Relaxed crystal structures

CsCuSe (Pmma), relaxed in HSEsol:
{"group": "Pmma", "cell": {"a": 5.425, "b": 5.025, "c": 7.14}, "sites": [["Cs", "2e", 0.25, 0, 0.3071], ["Cu", "2b", 0, 0.5, 0], ["Se", "2f", 0.25, 0.5, 0.7468]]}

Cs16KCu15Se16 (C2/m), relaxed in HSEsol:
{"group": "C2/m", "cell": {"a": 14.708, "b": 19.958, "c": 13.062, "beta": 123.13}, "sites": [["Cs", "8j", 0.0806, 0.3785, 0.8662], ["Cs", "8j", 0.1121, 0.1301, 0.8781], ["Cs", "8j", 0.1517, 0.3707, 0.6224], ["Cs", "8j", 0.1632, 0.1233, 0.6178], ["K", "2a", 0, 0, 0], ["Cu", "2b", 0, 0.5, 0], ["Cu", "4f", 0.25, 0.25, 0.5], ["Cu", "4g", 0, 0.2496, 0], ["Cu", "4i", 0.163, 0, 0.2644], ["Cu", "4i", 0.2456, 0, 0.4927], ["Cu", "4i", 0.3701, 0, 0.7467], ["Cu", "8j", 0.1243, 0.2475, 0.2483], ["Se", "4i", 0.064, 0, 0.3513], ["Se", "4i", 0.2424, 0, 0.1565], ["Se", "4i", 0.3159, 0, 0.878], ["Se", "4i", 0.4272, 0, 0.6183], ["Se", "8j", 0.0662, 0.2472, 0.3763], ["Se", "8j", 0.1838, 0.251, 0.1215]]}

Cs16Cu15AuSe16 (C2/m), relaxed in HSEsol:
{"group": "C2/m", "cell": {"a": 14.306, "b": 20.097, "c": 13.006, "beta": 123.22}, "sites": [["Cs", "8j", 0.0902, 0.1255, 0.8747], ["Cs", "8j", 0.0924, 0.3756, 0.8751], ["Cs", "8j", 0.1567, 0.1265, 0.6228], ["Cs", "8j", 0.1594, 0.3753, 0.625], ["Cu", "2a", 0, 0, 0], ["Cu", "4f", 0.25, 0.25, 0.5], ["Cu", "4g", 0, 0.2507, 0], ["Cu", "4i", 0.1244, 0, 0.2497], ["Cu", "4i", 0.2481, 0, 0.4991], ["Cu", "4i", 0.3677, 0, 0.7445], ["Cu", "8j", 0.1249, 0.2507, 0.2497], ["Au", "2b", 0, 0.5, 0], ["Se", "4i", 0.0597, 0, 0.374], ["Se", "4i", 0.1886, 0, 0.1248], ["Se", "4i", 0.2974, 0, 0.8645], ["Se", "4i", 0.4368, 0, 0.6242], ["Se", "8j", 0.0614, 0.2511, 0.3751], ["Se", "8j", 0.1886, 0.2504, 0.1245]]}

Cs16Cu16PoSe15 (Fmm2), relaxed in HSEsol:
{"group": "Fmm2", "cell": {"a": 20.247, "b": 21.784, "c": 14.374}, "sites": [["Cs", "8d", 0.1253, 0, 0], ["Cs", "8d", 0.1269, 0, 0.4948], ["Cs", "16e", 0.1238, 0.1254, 0.1941], ["Cs", "16e", 0.125, 0.2497, 0.9976], ["Cs", "16e", 0.1291, 0.1281, 0.6907], ["Cu", "8c", 0, 0.0626, 0.3468], ["Cu", "8c", 0, 0.065, 0.8529], ["Cu", "8c", 0, 0.1867, 0.8493], ["Cu", "8c", 0, 0.1881, 0.3471], ["Cu", "16e", 0.2498, 0.0627, 0.846], ["Cu", "16e", 0.2498, 0.1876, 0.3466], ["Po", "4a", 0, 0, 0.7088], ["Se", "4a", 0, 0, 0.2214], ["Se", "8b", 0.25, 0.25, 0.2208], ["Se", "8c", 0, 0.1252, 0.4722], ["Se", "8c", 0, 0.127, 0.9788], ["Se", "8c", 0, 0.2484, 0.7227], ["Se", "8d", 0.2488, 0, 0.2207], ["Se", "16e", 0.2493, 0.1251, 0.9719]]}

Cs16Cu16TeSe15 (Fmm2), relaxed in HSEsol:
{"group": "Fmm2", "cell": {"a": 20.647, "b": 20.944, "c": 15.793}, "sites": [["Cs", "8d", 0.1064, 0, 0], ["Cs", "8d", 0.109, 0, 0.4873], ["Cs", "16e", 0.1066, 0.2486, 0.4986], ["Cs", "16e", 0.1436, 0.1257, 0.2208], ["Cs", "16e", 0.1446, 0.1256, 0.7202], ["Cu", "8c", 0, 0.0619, 0.3038], ["Cu", "8c", 0, 0.0621, 0.8122], ["Cu", "8c", 0, 0.1877, 0.8086], ["Cu", "8c", 0, 0.1894, 0.3049], ["Cu", "16e", 0.2482, 0.0638, 0.9127], ["Cu", "16e", 0.2491, 0.1867, 0.9131], ["Te", "4a", 0, 0, 0.6821], ["Se", "4a", 0, 0, 0.1867], ["Se", "8b", 0.25, 0.25, 0.2976], ["Se", "8c", 0, 0.1251, 0.4193], ["Se", "8c", 0, 0.1264, 0.9265], ["Se", "8c", 0, 0.2474, 0.6891], ["Se", "8d", 0.2496, 0, 0.2976], ["Se", "16e", 0.2482, 0.1251, 0.0305]]}

Cs16NaCu15Se16 (C2/m), relaxed in HSEsol:
{"group": "C2/m", "cell": {"a": 14.481, "b": 19.977, "c": 13.042, "beta": 123.17}, "sites": [["Cs", "8j", 0.0867, 0.3772, 0.8699], ["Cs", "8j", 0.103, 0.1276, 0.8765], ["Cs", "8j", 0.1548, 0.3727, 0.6233], ["Cs", "8j", 0.1606, 0.1241, 0.6213], ["Na", "2a", 0, 0, 0], ["Cu", "2b", 0, 0.5, 0], ["Cu", "4f", 0.25, 0.25, 0.5], ["Cu", "4g", 0, 0.2502, 0], ["Cu", "4i", 0.1453, 0, 0.2591], ["Cu", "4i", 0.247, 0, 0.4967], ["Cu", "4i", 0.3724, 0, 0.7486], ["Cu", "8j", 0.1246, 0.2488, 0.2487], ["Se", "4i", 0.0613, 0, 0.3635], ["Se", "4i", 0.2188, 0, 0.1444], ["Se", "4i", 0.3133, 0, 0.8767], ["Se", "4i", 0.4322, 0, 0.6212], ["Se", "8j", 0.0636, 0.2482, 0.3752], ["Se", "8j", 0.1865, 0.2509, 0.1229]]}

Cs16AgCu15Se16 (C2/m), relaxed in HSEsol:
{"group": "C2/m", "cell": {"a": 14.322, "b": 20.06, "c": 13.011, "beta": 123.19}, "sites": [["Cs", "8j", 0.0897, 0.3752, 0.8736], ["Cs", "8j", 0.0946, 0.1252, 0.8752], ["Cs", "8j", 0.1564, 0.3736, 0.6232], ["Cs", "8j", 0.1594, 0.1246, 0.6242], ["Ag", "2a", 0, 0, 0], ["Cu", "2b", 0, 0.5, 0], ["Cu", "4f", 0.25, 0.25, 0.5], ["Cu", "4g", 0, 0.2496, 0], ["Cu", "4i", 0.1333, 0, 0.2548], ["Cu", "4i", 0.2503, 0, 0.4996], ["Cu", "4i", 0.3746, 0, 0.7498], ["Cu", "8j", 0.1249, 0.2493, 0.2495], ["Se", "4i", 0.062, 0, 0.373], ["Se", "4i", 0.2044, 0, 0.1363], ["Se", "4i", 0.3116, 0, 0.8755], ["Se", "4i", 0.4383, 0, 0.6247], ["Se", "8j", 0.0617, 0.2489, 0.375], ["Se", "8j", 0.1883, 0.25, 0.1242]]}

Cs16LiCu15Se16 (C2/m), relaxed in HSEsol:
{"group": "C2/m", "cell": {"a": 14.324, "b": 20.004, "c": 13.016, "beta": 123.22}, "sites": [["Cs", "8j", 0.0903, 0.3762, 0.8728], ["Cs", "8j", 0.0954, 0.1258, 0.8757], ["Cs", "8j", 0.1576, 0.3748, 0.6249], ["Cs", "8j", 0.1587, 0.125, 0.6239], ["Li", "2a", 0, 0, 0], ["Cu", "2b", 0, 0.5, 0], ["Cu", "4f", 0.25, 0.25, 0.5], ["Cu", "4g", 0, 0.2505, 0], ["Cu", "4i", 0.1315, 0, 0.2547], ["Cu", "4i", 0.2479, 0, 0.4992], ["Cu", "4i", 0.3734, 0, 0.7495], ["Cu", "8j", 0.1249, 0.2497, 0.2494], ["Se", "4i", 0.0596, 0, 0.3718], ["Se", "4i", 0.1955, 0, 0.1305], ["Se", "4i", 0.3115, 0, 0.8761], ["Se", "4i", 0.4358, 0, 0.6234], ["Se", "8j", 0.0617, 0.2495, 0.3748], ["Se", "8j", 0.1884, 0.2504, 0.1241]]}
